Relaxed surfaces of MgAu5Ra3 (Pmmn)

Miller indices refer to the conventional cell with roughly a = 4.6 Å, b = 4.7 Å, c = 25.8 Å. A slab's termination, or an adsorbate's site, needn't be the most stable one. Unless it was free, the lattice is the bulk crystal's, which may come from another functional.

A (001) slab (10 Au, 2 Mg and 6 Ra atoms), relaxed in r2SCAN:
18
Lattice="4.6049 0 0 0 4.6762 0 0 0 38.54" pbc="T T F"
Ra 1.151 1.169 7.917
Au 3.454 3.507 8.848
Au 1.151 3.507 10.509
Ra 3.454 1.169 11.95
Au 1.151 3.507 13.304
Au 1.151 1.169 14.881
Ra 3.454 3.507 16.033
Au 1.151 1.169 17.752
Mg 3.454 1.169 19.265
Mg 1.151 3.507 19.275
Au 3.454 3.507 20.788
Ra 1.151 1.169 22.507
Au 3.454 3.507 23.659
Au 3.454 1.169 25.236
Ra 1.151 3.507 26.59
Au 3.454 1.169 28.031
Au 1.151 1.169 29.692
Ra 3.454 3.507 30.624
